Relaxed structures: InAs/In0.8125Ga0.1875As0.5P0.5 on In0.81Al0.19As(001)

Each layer is strained to the substrate's lattice, and an alloy is one quasirandom cell.

Bulk In0.8125Ga0.1875As0.5P0.5, strained in its (001) plane (8 As, 3 Ga, 13 In and 8 P atoms), relaxed in r2SCAN+rVV10:
32
Lattice="8.4938 0 0 0 8.4938 0 0 0 11.5639" pbc="T T T"
Ga 8.416 4.236 0.647
In 8.471 0.012 0.698
In 4.311 4.273 0.691
In 4.263 8.468 0.741
As 2.006 4.244 2.023
P 6.487 4.26 2.058
P 2.094 8.481 2.137
P 6.394 8.476 2.17
In 6.418 2.155 3.517
In 2.08 2.107 3.555
In 6.454 6.333 3.57
In 2.036 6.371 3.61
As 4.262 2.117 4.999
As 4.269 6.382 5.034
As 8.482 2.208 5.129
P 8.464 6.283 5.151
In 4.27 4.232 6.523
Ga 8.47 4.283 6.489
In 8.436 8.461 6.542
In 4.326 0.024 6.585
As 2.014 4.265 7.883
As 6.48 4.167 7.975
As 2.109 8.479 8.005
P 6.41 0.095 8.095
Ga 6.462 2.114 9.41
In 2.037 2.165 9.444
In 6.404 6.386 9.443
In 2.084 6.33 9.494
As 4.356 2.121 10.751
P 4.259 6.376 10.837
P 8.379 2.211 10.868
P 8.472 6.279 10.946

A superlattice of the two layers (36 As, 4 Ga, 44 In and 12 P atoms), relaxed in r2SCAN:
96
Lattice="8.4938 0 0 0 8.4938 0 0 0 35.8841" pbc="T T T"
In 0.005 4.292 0.795
In 4.242 4.252 0.807
In 4.252 8.485 0.782
In 8.489 8.454 0.802
As 2.12 4.254 2.344
As 6.373 4.255 2.337
As 2.129 8.485 2.329
As 6.365 8.483 2.339
In 2.119 2.119 3.869
In 6.373 2.123 3.868
In 2.127 6.373 3.886
In 6.365 6.368 3.887
As 4.246 2.123 5.41
As 8.492 2.121 5.416
As -0.001 6.371 5.422
As 4.246 6.37 5.429
In 4.246 0.004 6.96
In 8.492 0 6.961
In 4.245 4.242 6.96
In 8.493 4.245 6.961
As 2.122 0 8.501
As 6.369 0 8.502
As 2.123 4.245 8.503
As 6.368 4.245 8.504
In 2.124 2.122 10.043
In 6.367 2.121 10.045
In 2.124 6.371 10.043
In 6.367 6.372 10.045
As 0 2.122 11.58
As 4.244 2.115 11.59
As 0 6.37 11.583
As 4.244 6.377 11.591
In 0.002 0.002 13.122
In 4.24 0 13.15
In 4.246 4.245 13.119
In 8.491 4.244 13.12
As 2.104 0.003 14.692
As 6.385 0.004 14.673
As 2.124 4.242 14.657
As 6.367 4.241 14.658
In 2.108 2.14 16.224
In 6.381 2.129 16.215
In 2.099 6.352 16.21
In 6.39 6.363 16.198
As 4.249 2.099 17.74
As 4.25 6.392 17.704
As 8.487 2.216 17.791
As 8.485 6.278 17.78
In 4.29 4.262 19.212
Ga 8.45 4.251 19.201
In 0 8.489 19.231
In 4.245 8.475 19.296
As 2.018 4.266 20.594
P 6.483 4.259 20.568
P 2.091 8.467 20.707
P 6.402 8.478 20.691
In 6.425 2.157 22.046
In 2.079 2.108 22.1
In 6.451 6.332 22.097
In 2.044 6.376 22.184
As 4.269 2.119 23.534
As 4.283 6.385 23.585
As 8.479 2.211 23.669
P 8.454 6.283 23.692
Ga 8.466 4.286 25.029
In 4.33 0.03 25.126
In 4.275 4.231 25.063
In 8.433 8.463 25.08
As 2.013 4.265 26.416
As 6.482 4.166 26.514
As 2.108 8.478 26.543
P 6.411 0.095 26.636
Ga 6.464 2.114 27.943
In 2.034 2.167 27.979
In 2.082 6.326 28.031
In 6.407 6.384 27.979
As 4.359 2.13 29.276
P 8.375 2.212 29.405
P 4.261 6.367 29.367
P 8.47 6.278 29.489
In 8.467 0.016 30.8
Ga 8.409 4.233 30.754
In 4.319 4.271 30.795
In 4.266 8.471 30.809
As 2.005 4.235 32.112
P 6.488 4.258 32.182
P 2.112 8.492 32.207
P 6.375 8.48 32.258
In 2.102 2.101 33.646
In 6.396 2.14 33.631
In 2.05 6.381 33.661
In 6.446 6.351 33.676
As 4.253 2.137 35.146
As 4.244 6.353 35.126
As 8.491 2.117 35.198
P 0.005 6.377 35.195
